Relaxed structures from a DFT study of interstitial Mg at the Lomer edge dislocation in Si (Fd-3m)

They can include metastable forms and reference structures, such as a clean host or a free molecule. Learned potentials proposed many of the starting structures, and made any amorphous part.

The defect in the dipole's cell (MgSi560, charge +1, net moment 1 μB), relaxed in r2SCAN:
561
Lattice="19.118 -19.3038 -1.9265 19.1181 19.3038 1.9234 0 0 15.3992" pbc="T T T"
Si 19.204 -17.248 0
Si 21.22 -15.865 -0.002
Si 17.404 -15.829 0.001
Si 15.893 -11.678 -0.001
Si 19.63 -11.737 -0.001
Si 23.469 -11.735 -0.002
Si 12.125 -11.553 -0.001
Si 25.449 -10.373 -0.002
Si 10.193 -10.289 -0.001
Si 14.05 -10.291 -0.002
Si 17.784 -10.318 -0.002
Si 21.553 -10.345 -0.002
Si 8.273 -6.472 -0.001
Si 12.115 -6.471 -0.001
Si 15.825 -6.31 -0.001
Si 19.528 -6.195 -0.002
Si 23.39 -6.172 -0.002
Si 27.341 -6.056 -0.003
Si 31.283 -6.057 -0.003
Si 10.194 -5.238 -0.001
Si 6.49 -5.023 -0.001
Si 13.898 -5.022 -0.001
Si 17.577 -4.815 -0.002
Si 21.392 -4.807 -0.002
Si 33.34 -4.751 -0.002
Si 25.284 -4.749 -0.002
Si 29.313 -4.61 -0.003
Si 9.004 -1.245 -0.001
Si 11.385 -1.246 -0.001
Mg 29.309 -1.195 -0.001
Si 5.413 -0.766 0
Si 14.974 -0.765 -0.002
Si 1.546 -0.71 0
Si 18.843 -0.71 -0.001
Si 22.701 -0.674 -0.002
Si 35.923 -0.672 -0.003
Si 26.594 -0.526 -0.002
Si 32.027 -0.522 -0.003
Si 18.854 -18.592 1.925
Si 17.585 -14.478 1.928
Si 21.397 -14.496 1.924
Si 19.537 -13.102 1.924
Si 23.398 -13.137 1.923
Si 15.829 -12.989 1.924
Si 10.194 -9.01 1.924
Si 14.049 -9.008 1.924
Si 17.782 -8.983 1.923
Si 21.55 -8.955 1.923
Si 25.446 -8.94 1.924
Si 29.312 -8.934 1.923
Si 8.261 -7.746 1.924
Si 12.125 -7.745 1.923
Si 15.893 -7.622 1.924
Si 19.627 -7.561 1.923
Si 23.469 -7.572 1.924
Si 27.375 -7.494 1.925
Si 10.194 -3.993 1.924
Si 6.584 -3.722 1.924
Si 13.805 -3.722 1.924
Si 17.386 -3.46 1.923
Si 21.208 -3.438 1.923
Si 25.139 -3.353 1.919
Si 33.486 -3.354 1.919
Si 29.31 -3.155 1.945
Si 8.505 -2.478 1.924
Si 11.882 -2.478 1.924
Si 4.988 -2.098 1.925
Si 15.4 -2.097 1.923
Si 19.194 -2.052 1.924
Si 23.046 -2.019 1.922
Si 35.58 -2.018 1.923
Si 27.025 -1.895 1.941
Si 31.6 -1.895 1.939
Si 7.94 1.894 1.924
Si 12.448 1.893 1.924
Si 3.941 2.021 1.925
Si 16.447 2.021 1.924
Si 20.301 2.056 1.925
Si 24.082 2.119 1.939
Si 34.538 2.119 1.937
Si 10.194 3.108 1.924
Si 6.046 3.342 1.924
Si 14.341 3.342 1.924
Si 18.286 3.439 1.925
Si 22.099 3.475 1.928
Si 25.69 3.73 1.925
Si 32.931 3.731 1.924
Si 29.31 4.002 1.924
Si 8.257 7.479 1.924
Si 12.131 7.479 1.924
Si 16.037 7.568 1.924
Si 19.876 7.566 1.924
Si 23.611 7.625 1.923
Si 27.379 7.751 1.923
Si 10.194 8.921 1.924
Si 14.057 8.93 1.924
Si 17.952 8.958 1.924
Si 21.721 8.986 1.923
Si 25.454 9.012 1.923
Si 23.681 12.994 1.923
Si 16.117 13.131 1.924
Si 19.978 13.108 1.924
Si 18.114 14.496 1.924
Si 21.929 14.488 1.923
Si 27.618 2.491 1.96
Si 31.003 2.492 1.96
Si 19.202 -17.248 3.849
Si 21.219 -15.866 3.848
Si 17.397 -15.837 3.85
Si 15.894 -11.678 3.849
Si 19.63 -11.737 3.849
Si 23.469 -11.735 3.848
Si 12.125 -11.554 3.85
Si 25.449 -10.374 3.849
Si 10.193 -10.29 3.849
Si 14.05 -10.292 3.848
Si 17.784 -10.318 3.849
Si 21.553 -10.345 3.848
Si 8.273 -6.472 3.849
Si 12.114 -6.471 3.848
Si 15.825 -6.309 3.848
Si 19.528 -6.194 3.848
Si 23.394 -6.168 3.847
Si 10.194 -5.238 3.849
Si 6.49 -5.022 3.849
Si 13.898 -5.022 3.849
Si 17.577 -4.815 3.848
Si 21.392 -4.806 3.848
Si 9.004 -1.245 3.849
Si 11.385 -1.246 3.849
Si 5.412 -0.766 3.85
Si 14.975 -0.765 3.848
Si 18.845 -0.71 3.849
Si 22.715 -0.668 3.85
Si 35.91 -0.667 3.849
Si 7.546 0.544 3.849
Si 12.841 0.544 3.849
Si 3.606 0.668 3.85
Si 16.782 0.669 3.849
Si 20.652 0.712 3.849
Si 10.194 4.569 3.849
Si 6.171 4.739 3.849
Si 14.217 4.739 3.849
Si 18.109 4.808 3.849
Si 8.233 6.032 3.849
Si 12.155 6.033 3.849
Si 16.108 6.167 3.85
Si 23.675 6.314 3.849
Si 27.388 6.476 3.848
Si 31.234 6.477 3.847
Si 17.956 10.347 3.849
Si 21.723 10.321 3.848
Si 25.456 10.295 3.848
Si 19.878 11.742 3.849
Si 23.612 11.682 3.848
Si 22.12 15.843 3.848
Si 18.299 15.866 3.849
Si 20.313 17.252 3.849
Si 31.285 -6.051 3.852
Si 27.34 -6.05 3.851
Si 25.287 -4.743 3.851
Si 33.338 -4.743 3.852
Si 29.314 -4.608 3.887
Si 1.544 -0.71 3.85
Si 26.647 -0.539 3.861
Si 31.975 -0.538 3.86
Si 24.512 0.776 3.853
Si 34.11 0.774 3.852
Si 28.12 1.235 3.863
Si 30.501 1.235 3.863
Si 21.919 4.825 3.854
Si 25.605 5.029 3.852
Si 33.017 5.029 3.851
Si 29.311 5.245 3.853
Si 19.968 6.202 3.851
Si 14.061 10.363 3.851
Si 16.037 11.732 3.85
Si 12.132 11.809 3.852
Si 18.852 -18.592 5.773
Si 17.583 -14.481 5.773
Si 21.396 -14.496 5.773
Si 19.535 -13.104 5.773
Si 23.397 -13.137 5.772
Si 15.828 -12.991 5.773
Si 10.194 -9.009 5.774
Si 14.049 -9.008 5.773
Si 17.782 -8.982 5.773
Si 21.551 -8.954 5.772
Si 25.446 -8.939 5.774
Si 29.312 -8.931 5.773
Si 8.261 -7.746 5.774
Si 12.126 -7.745 5.773
Si 15.893 -7.621 5.773
Si 19.627 -7.561 5.773
Si 23.47 -7.57 5.772
Si 27.373 -7.491 5.777
Si 10.194 -3.993 5.774
Si 6.584 -3.722 5.774
Si 13.805 -3.722 5.773
Si 17.387 -3.46 5.773
Si 21.212 -3.436 5.773
Si 25.157 -3.344 5.774
Si 33.467 -3.343 5.774
Si 29.312 -3.107 5.781
Si 8.505 -2.478 5.773
Si 11.882 -2.478 5.774
Si 4.987 -2.099 5.774
Si 15.401 -2.098 5.773
Si 19.196 -2.053 5.774
Si 23.052 -2.021 5.774
Si 35.572 -2.021 5.773
Si 27.053 -1.9 5.775
Si 31.571 -1.9 5.775
Si 7.94 1.894 5.774
Si 12.448 1.893 5.774
Si 3.94 2.021 5.775
Si 16.448 2.022 5.774
Si 20.303 2.055 5.773
Si 24.093 2.106 5.778
Si 34.529 2.106 5.776
Si 27.619 2.481 5.778
Si 31.003 2.481 5.779
Si 10.194 3.108 5.774
Si 6.045 3.342 5.774
Si 14.342 3.342 5.774
Si 18.287 3.437 5.774
Si 22.108 3.466 5.776
Si 25.695 3.723 5.773
Si 32.927 3.723 5.773
Si 29.311 3.992 5.773
Si 8.258 7.479 5.775
Si 12.131 7.479 5.775
Si 16.037 7.568 5.775
Si 19.875 7.568 5.775
Si 23.611 7.626 5.774
Si 27.38 7.75 5.774
Si 10.194 8.921 5.776
Si 14.057 8.93 5.776
Si 17.952 8.959 5.775
Si 21.721 8.986 5.773
Si 25.455 9.012 5.773
Si 23.681 12.994 5.773
Si 16.113 13.135 5.773
Si 19.977 13.109 5.773
Si 18.114 14.497 5.774
Si 21.929 14.488 5.773
Si 19.202 -17.248 7.697
Si 21.219 -15.867 7.697
Si 17.397 -15.838 7.696
Si 15.894 -11.678 7.697
Si 19.631 -11.736 7.696
Si 23.468 -11.736 7.697
Si 12.125 -11.553 7.697
Si 25.448 -10.375 7.697
Si 10.193 -10.29 7.698
Si 14.05 -10.291 7.698
Si 17.784 -10.318 7.698
Si 21.554 -10.344 7.697
Si 8.273 -6.472 7.699
Si 12.115 -6.471 7.698
Si 15.825 -6.309 7.698
Si 19.529 -6.194 7.698
Si 23.394 -6.168 7.697
Si 27.348 -6.039 7.697
Si 31.277 -6.039 7.697
Si 10.193 -5.238 7.699
Si 6.49 -5.022 7.699
Si 13.898 -5.022 7.698
Si 17.577 -4.815 7.698
Si 21.393 -4.807 7.698
Si 25.286 -4.744 7.697
Si 33.338 -4.744 7.697
Si 29.312 -4.58 7.697
Si 9.003 -1.245 7.698
Si 11.385 -1.245 7.699
Si 5.412 -0.766 7.699
Si 14.975 -0.765 7.698
Si 1.543 -0.71 7.699
Si 18.845 -0.71 7.698
Si 22.716 -0.668 7.698
Si 35.908 -0.666 7.696
Si 26.658 -0.543 7.697
Si 31.966 -0.542 7.697
Si 7.546 0.544 7.699
Si 12.841 0.544 7.699
Si 3.606 0.668 7.699
Si 16.782 0.669 7.698
Si 20.653 0.712 7.698
Si 24.521 0.768 7.698
Si 34.102 0.768 7.696
Si 28.12 1.241 7.697
Si 30.502 1.241 7.697
Si 10.194 4.569 7.699
Si 6.17 4.739 7.699
Si 14.217 4.739 7.699
Si 18.11 4.807 7.698
Si 21.92 4.823 7.698
Si 25.605 5.026 7.697
Si 33.017 5.026 7.697
Si 29.311 5.24 7.697
Si 8.233 6.032 7.699
Si 12.155 6.032 7.699
Si 16.109 6.165 7.699
Si 19.969 6.2 7.699
Si 23.676 6.312 7.698
Si 27.389 6.473 7.697
Si 31.233 6.473 7.697
Si 17.954 10.349 7.699
Si 21.723 10.322 7.698
Si 25.456 10.296 7.697
Si 14.06 10.364 7.701
Si 16.036 11.734 7.699
Si 19.878 11.742 7.698
Si 23.612 11.682 7.697
Si 12.134 11.812 7.704
Si 22.119 15.843 7.698
Si 18.294 15.867 7.699
Si 20.31 17.251 7.698
Si 18.854 -18.592 9.622
Si 17.585 -14.478 9.617
Si 21.396 -14.496 9.622
Si 19.537 -13.102 9.62
Si 23.397 -13.137 9.622
Si 15.829 -12.989 9.622
Si 10.194 -9.01 9.623
Si 14.049 -9.008 9.623
Si 17.782 -8.982 9.623
Si 21.551 -8.954 9.622
Si 25.446 -8.94 9.621
Si 29.312 -8.931 9.622
Si 8.261 -7.746 9.624
Si 12.125 -7.745 9.623
Si 15.893 -7.622 9.623
Si 19.627 -7.561 9.622
Si 23.47 -7.57 9.622
Si 27.373 -7.491 9.618
Si 10.194 -3.993 9.623
Si 6.584 -3.722 9.624
Si 13.805 -3.722 9.623
Si 17.387 -3.459 9.622
Si 21.212 -3.436 9.622
Si 25.157 -3.343 9.62
Si 33.467 -3.343 9.62
Si 29.312 -3.107 9.613
Si 8.505 -2.478 9.623
Si 11.882 -2.478 9.624
Si 4.987 -2.099 9.624
Si 15.401 -2.098 9.623
Si 19.196 -2.053 9.623
Si 23.052 -2.021 9.621
Si 35.572 -2.021 9.62
Si 27.053 -1.9 9.619
Si 31.571 -1.9 9.619
Si 7.94 1.893 9.623
Si 12.448 1.893 9.623
Si 3.94 2.021 9.624
Si 16.448 2.022 9.623
Si 20.303 2.055 9.622
Si 24.093 2.105 9.618
Si 34.529 2.106 9.617
Si 27.619 2.481 9.615
Si 31.003 2.481 9.615
Si 10.194 3.108 9.624
Si 6.045 3.341 9.623
Si 14.342 3.341 9.623
Si 18.288 3.437 9.623
Si 22.108 3.466 9.621
Si 25.695 3.723 9.621
Si 32.927 3.723 9.621
Si 29.311 3.992 9.621
Si 8.258 7.479 9.623
Si 12.131 7.48 9.624
Si 16.038 7.567 9.623
Si 19.874 7.568 9.622
Si 23.611 7.626 9.621
Si 27.379 7.75 9.62
Si 10.194 8.922 9.624
Si 14.059 8.928 9.623
Si 17.951 8.959 9.623
Si 21.721 8.986 9.622
Si 25.455 9.012 9.622
Si 23.681 12.994 9.622
Si 16.112 13.136 9.624
Si 19.977 13.109 9.623
Si 18.113 14.497 9.623
Si 21.928 14.488 9.623
Si 19.204 -17.248 11.545
Si 21.22 -15.865 11.547
Si 17.404 -15.829 11.544
Si 15.894 -11.678 11.547
Si 19.629 -11.737 11.547
Si 23.468 -11.735 11.546
Si 12.125 -11.553 11.547
Si 25.449 -10.374 11.546
Si 10.193 -10.289 11.548
Si 14.05 -10.291 11.548
Si 17.784 -10.318 11.548
Si 21.553 -10.345 11.546
Si 8.273 -6.472 11.548
Si 12.115 -6.471 11.548
Si 15.825 -6.309 11.548
Si 19.528 -6.194 11.547
Si 23.394 -6.168 11.548
Si 31.286 -6.051 11.542
Si 27.339 -6.05 11.543
Si 10.193 -5.238 11.548
Si 6.49 -5.023 11.548
Si 13.898 -5.022 11.548
Si 17.577 -4.815 11.547
Si 21.393 -4.806 11.547
Si 25.287 -4.743 11.543
Si 33.338 -4.743 11.543
Si 29.314 -4.608 11.506
Si 9.003 -1.245 11.548
Si 11.385 -1.245 11.549
Si 5.412 -0.766 11.549
Si 14.975 -0.765 11.548
Si 1.544 -0.71 11.548
Si 18.845 -0.71 11.547
Si 22.714 -0.668 11.546
Si 35.91 -0.667 11.544
Si 26.647 -0.539 11.535
Si 31.974 -0.538 11.534
Si 7.546 0.544 11.549
Si 12.841 0.544 11.548
Si 3.606 0.668 11.549
Si 16.782 0.669 11.547
Si 20.652 0.712 11.547
Si 24.513 0.775 11.543
Si 34.11 0.774 11.541
Si 28.12 1.235 11.531
Si 30.501 1.236 11.532
Si 10.194 4.569 11.548
Si 6.17 4.739 11.548
Si 14.217 4.739 11.548
Si 18.109 4.807 11.547
Si 21.919 4.825 11.543
Si 25.605 5.029 11.542
Si 33.017 5.029 11.542
Si 29.311 5.245 11.541
Si 8.233 6.032 11.548
Si 12.155 6.032 11.548
Si 16.109 6.166 11.548
Si 19.968 6.202 11.546
Si 23.675 6.314 11.546
Si 27.388 6.476 11.546
Si 31.234 6.477 11.546
Si 17.955 10.349 11.549
Si 21.723 10.321 11.547
Si 25.456 10.295 11.547
Si 14.061 10.363 11.546
Si 16.036 11.734 11.548
Si 19.878 11.742 11.548
Si 23.612 11.682 11.547
Si 12.134 11.811 11.544
Si 22.119 15.843 11.548
Si 18.294 15.868 11.548
Si 20.31 17.251 11.547
Si 29.31 -3.155 13.448
Si 27.618 2.492 13.434
Si 31.003 2.492 13.435
Si 18.859 -18.588 13.473
Si 17.584 -14.479 13.472
Si 21.396 -14.496 13.472
Si 19.536 -13.102 13.472
Si 23.397 -13.137 13.472
Si 15.828 -12.99 13.473
Si 10.194 -9.009 13.473
Si 14.049 -9.008 13.473
Si 17.782 -8.983 13.473
Si 21.55 -8.956 13.472
Si 25.446 -8.94 13.471
Si 29.312 -8.934 13.471
Si 8.261 -7.746 13.473
Si 12.126 -7.745 13.473
Si 15.893 -7.621 13.473
Si 19.627 -7.561 13.472
Si 23.469 -7.572 13.471
Si 27.375 -7.494 13.469
Si 10.194 -3.993 13.473
Si 6.584 -3.722 13.473
Si 13.805 -3.722 13.473
Si 17.386 -3.46 13.473
Si 21.208 -3.438 13.472
Si 25.139 -3.353 13.475
Si 33.486 -3.354 13.475
Si 8.506 -2.478 13.473
Si 11.882 -2.478 13.473
Si 4.988 -2.098 13.474
Si 15.4 -2.098 13.473
Si 19.194 -2.052 13.472
Si 23.046 -2.019 13.473
Si 35.579 -2.018 13.471
Si 27.025 -1.896 13.454
Si 31.6 -1.895 13.455
Si 7.94 1.894 13.473
Si 12.448 1.893 13.473
Si 3.941 2.021 13.473
Si 16.447 2.021 13.473
Si 20.301 2.056 13.471
Si 24.082 2.119 13.457
Si 34.538 2.119 13.455
Si 10.194 3.108 13.473
Si 6.046 3.342 13.473
Si 14.342 3.342 13.473
Si 18.286 3.438 13.472
Si 22.1 3.475 13.469
Si 25.69 3.731 13.47
Si 32.931 3.731 13.469
Si 29.31 4.002 13.47
Si 8.258 7.479 13.473
Si 12.131 7.479 13.473
Si 16.037 7.567 13.473
Si 19.876 7.566 13.472
Si 23.611 7.625 13.472
Si 27.38 7.751 13.471
Si 10.194 8.921 13.472
Si 14.057 8.929 13.472
Si 17.952 8.958 13.473
Si 21.721 8.986 13.472
Si 25.454 9.012 13.472
Si 23.681 12.994 13.472
Si 16.113 13.135 13.474
Si 19.977 13.109 13.473
Si 18.114 14.497 13.472
Si 21.929 14.488 13.473
Si 7.547 0.544 15.398
Si 12.841 0.544 15.398
Si 3.608 0.669 15.399
Si 16.78 0.67 15.398
Si 20.648 0.716 15.398
Si 24.461 0.814 15.398
Si 34.161 0.811 15.396
Si 28.078 1.305 15.397
Si 30.541 1.306 15.398
Si 10.194 4.569 15.398
Si 6.17 4.739 15.398
Si 14.217 4.739 15.398
Si 18.11 4.807 15.398
Si 21.92 4.824 15.398
Si 25.607 5.028 15.397
Si 33.015 5.029 15.396
Si 29.311 5.244 15.397
Si 8.233 6.032 15.398
Si 12.155 6.033 15.398
Si 16.108 6.166 15.398
Si 19.969 6.201 15.398
Si 23.676 6.313 15.397
Si 27.389 6.477 15.397
Si 31.233 6.477 15.396
Si 17.956 10.347 15.398
Si 21.723 10.321 15.397
Si 25.456 10.295 15.397
Si 14.061 10.363 15.397
Si 16.037 11.732 15.397
Si 19.878 11.742 15.398
Si 23.612 11.682 15.397
Si 12.132 11.809 15.395
Si 22.12 15.843 15.398
Si 18.299 15.865 15.398
Si 20.312 17.252 15.397
